Relaxed surfaces of Ni2AlO4 (Fd-3m)

Miller indices refer to the conventional cell with roughly a = 8.1 Å. A slab's termination, or an adsorbate's site, needn't be the most stable one. Unless it was free, the lattice is the bulk crystal's, which may come from another functional.

A (100) slab with H added as an adsorbate (12 Al, 1 H, 24 Ni and 48 O atoms, net moment 33.2 μB), relaxed in RPBE with the first 43 atoms held:
85
Lattice="8.2451 0 0 0 8.2451 0 0 0 26.3476" pbc="T T F"
O 1.927 3.991 6.337
O 4.257 6.315 6.337
O 2.115 0.143 6.628
O 4.069 1.919 6.628
O 6.327 4.177 6.621
O 8.102 6.129 6.621
Ni 2.111 2.073 6.746
Ni 0.01 4.176 6.749
Ni 6.174 6.131 6.749
Ni 4.073 8.233 6.746
O 0.215 2.283 6.884
O 5.969 8.024 6.884
Al 3.092 5.153 6.98
Al 5.246 3.003 7.522
Al 0.938 7.303 7.522
O 4.039 4.207 8.241
O 2.145 6.1 8.241
O 8.205 0.03 8.699
O 6.224 2.031 8.699
Ni 0.009 2.078 8.751
O 2.042 2.09 8.83
O 0.022 4.119 8.839
O 6.162 6.187 8.839
O 4.141 8.216 8.83
Ni 6.174 8.229 8.751
Ni 1.98 4.052 8.982
Ni 4.204 6.255 8.982
Al 3.092 1.031 9.847
Al 7.214 5.153 9.885
O 6.221 0.017 10.787
O 8.208 2.044 10.787
O 4.152 2.127 10.83
Ni 6.172 2.078 10.827
Ni 0.012 8.228 10.827
O 2.031 8.179 10.83
O 6.138 4.104 10.9
O 0.046 6.202 10.9
Ni 4.111 4.143 10.974
O 2.084 4.167 10.957
O 4.099 6.139 10.957
Ni 2.073 6.164 10.974
Al 0.968 3.092 11.924
Al 5.216 7.214 11.924
Ni 2.072 0.026 12.872
O 4.102 0.046 12.892
O 2.08 2.021 12.899
Ni 4.112 2.041 12.879
O 0.047 8.24 12.945
O 6.138 2.077 12.967
O 4.158 4.056 13.018
Ni 6.177 4.106 13.022
Ni 0.009 6.21 13.012
O 2.035 6.254 13.007
O 8.208 4.133 13.066
O 6.215 6.173 13.074
Al 7.216 1.026 13.98
Al 3.09 5.153 13.979
Ni 1.958 2.139 14.873
Ni 4.198 8.178 14.863
O 2.036 4.098 15.001
O 4.099 6.22 15.02
O 6.186 8.208 15.04
O 8.24 2.043 15.068
Ni 0.031 4.139 15.09
O 0.002 6.185 15.11
Ni 6.162 6.202 15.108
O 6.236 4.197 15.162
O 2.138 0.103 15.589
O 4.049 1.98 15.604
Al 5.248 3.198 16.34
Al 1.05 7.049 16.26
Al 3.082 1.055 16.873
O 0.263 4.042 16.949
O 5.923 6.353 16.97
Ni 6.092 0.086 17.105
Ni 8.204 2.131 17.14
Ni 2.132 4.124 17.1
Ni 4.071 6.193 17.103
O 4.066 4.276 17.222
O 2.157 6.022 17.243
O 6.278 2.062 17.287
O 0.022 8.09 17.412
O 1.958 2.244 17.521
O 4.141 8.081 17.572
H 0.114 7.811 18.338

A (100) slab with O added as an adsorbate (12 Al, 24 Ni and 49 O atoms, net moment 27.8 μB), relaxed in RPBE with the first 43 atoms held:
85
Lattice="8.2451 0 0 0 8.2451 0 0 0 26.3476" pbc="T T F"
O 1.927 3.991 6.337
O 4.257 6.315 6.337
O 2.115 0.143 6.628
O 4.069 1.919 6.628
O 6.327 4.177 6.621
O 8.102 6.129 6.621
Ni 2.111 2.073 6.746
Ni 0.01 4.176 6.749
Ni 6.174 6.131 6.749
Ni 4.073 8.233 6.746
O 0.215 2.283 6.884
O 5.969 8.024 6.884
Al 3.092 5.153 6.98
Al 5.246 3.003 7.522
Al 0.938 7.303 7.522
O 4.039 4.207 8.241
O 2.145 6.1 8.241
O 8.205 0.03 8.699
O 6.224 2.031 8.699
Ni 0.009 2.078 8.751
O 2.042 2.09 8.83
O 0.022 4.119 8.839
O 6.162 6.187 8.839
O 4.141 8.216 8.83
Ni 6.174 8.229 8.751
Ni 1.98 4.052 8.982
Ni 4.204 6.255 8.982
Al 3.092 1.031 9.847
Al 7.214 5.153 9.885
O 6.221 0.017 10.787
O 8.208 2.044 10.787
O 4.152 2.127 10.83
Ni 6.172 2.078 10.827
Ni 0.012 8.228 10.827
O 2.031 8.179 10.83
O 6.138 4.104 10.9
O 0.046 6.202 10.9
Ni 4.111 4.143 10.974
O 2.084 4.167 10.957
O 4.099 6.139 10.957
Ni 2.073 6.164 10.974
Al 0.968 3.092 11.924
Al 5.216 7.214 11.924
Ni 2.083 0.029 12.881
O 4.076 0.035 12.902
O 2.07 1.993 12.901
Ni 4.132 2.068 12.945
O 6.169 2.075 12.901
O 0.081 8.22 12.936
O 4.157 4.089 12.99
Ni 6.18 4.115 12.986
O 8.219 4.168 13.047
Ni 0.016 6.206 13.011
O 6.247 6.182 13.049
O 2.025 6.285 13.01
Al 7.228 1.025 13.931
Al 3.085 5.167 13.972
O 0.048 2.089 14.946
O 2.019 4.047 14.915
O 6.117 8.236 14.928
Ni 2.042 2.036 14.963
Ni 0.021 4.108 15.049
O 4.183 6.23 14.951
Ni 4.116 8.232 14.956
O 4.07 2.011 15.084
O 6.246 4.154 15.058
Ni 6.175 6.207 15.055
O 8.164 6.131 15.224
O 2.072 0.01 15.546
Al 5.164 3.096 16.083
Al 0.887 7.082 16.518
O 0.198 3.917 16.912
O 5.98 6.381 16.917
Ni 6.073 0.082 16.975
O 7.872 0.181 17.042
Ni 8.147 2.054 16.989
Ni 2.137 4.009 16.981
O 2.236 5.807 17.001
Ni 4.116 6.088 16.996
O 6.219 2.023 17.091
O 4.078 4.16 17.07
O 1.889 2.148 17.221
O 4.209 8.065 17.241
Al 2.591 0.526 17.296
O 1.53 7.708 18.161

A (100) slab (12 Al, 24 Ni and 48 O atoms, net moment 36 μB), relaxed in RPBE with the first 43 atoms held:
84
Lattice="8.2451 0 0 0 8.2451 0 0 0 26.3476" pbc="T T F"
O 1.927 3.991 6.337
O 4.257 6.315 6.337
O 2.115 0.143 6.628
O 4.069 1.919 6.628
O 6.327 4.177 6.621
O 8.102 6.129 6.621
Ni 2.111 2.073 6.746
Ni 0.01 4.176 6.749
Ni 6.174 6.131 6.749
Ni 4.073 8.233 6.746
O 0.215 2.283 6.884
O 5.969 8.024 6.884
Al 3.092 5.153 6.98
Al 5.246 3.003 7.522
Al 0.938 7.303 7.522
O 4.039 4.207 8.241
O 2.145 6.1 8.241
O 8.205 0.03 8.699
O 6.224 2.031 8.699
Ni 0.009 2.078 8.751
O 2.042 2.09 8.83
O 0.022 4.119 8.839
O 6.162 6.187 8.839
O 4.141 8.216 8.83
Ni 6.174 8.229 8.751
Ni 1.98 4.052 8.982
Ni 4.204 6.255 8.982
Al 3.092 1.031 9.847
Al 7.214 5.153 9.885
O 6.221 0.017 10.787
O 8.208 2.044 10.787
O 4.152 2.127 10.83
Ni 6.172 2.078 10.827
Ni 0.012 8.228 10.827
O 2.031 8.179 10.83
O 6.138 4.104 10.9
O 0.046 6.202 10.9
Ni 4.111 4.143 10.974
O 2.084 4.167 10.957
O 4.099 6.139 10.957
Ni 2.073 6.164 10.974
Al 0.968 3.092 11.924
Al 5.216 7.214 11.924
Ni 2.075 0.021 12.874
O 4.1 0.045 12.891
O 2.085 2.017 12.892
Ni 4.112 2.042 12.874
O 6.139 2.081 12.944
O 0.048 8.229 12.95
O 4.154 4.058 13.017
Ni 6.172 4.106 13.022
Ni 0.012 6.202 13.019
O 2.034 6.251 13.02
O 8.209 4.14 13.061
O 6.221 6.169 13.061
Al 7.217 1.037 13.961
Al 3.097 5.155 14.001
Ni 1.985 2.137 14.867
Ni 4.209 8.179 14.865
O 6.168 0.006 15.009
O 0.026 2.076 15.007
O 2.052 4.097 15.018
O 4.149 6.217 15.017
Ni 0.008 4.105 15.095
O 6.216 4.148 15.143
Ni 6.174 6.201 15.095
O 8.199 6.145 15.153
O 2.145 0.086 15.601
O 4.038 1.977 15.61
Al 5.245 3.182 16.325
Al 0.938 7.126 16.325
Al 3.091 1.03 16.869
O 0.216 3.904 16.962
O 5.971 6.407 16.962
Ni 6.175 0.055 17.097
Ni 0.01 2.011 17.099
Ni 2.112 4.112 17.1
Ni 4.075 6.196 17.101
O 8.104 0.057 17.224
O 6.327 2.009 17.227
O 4.07 4.267 17.22
O 2.116 6.044 17.218
O 1.926 2.192 17.509
O 4.256 8.113 17.509
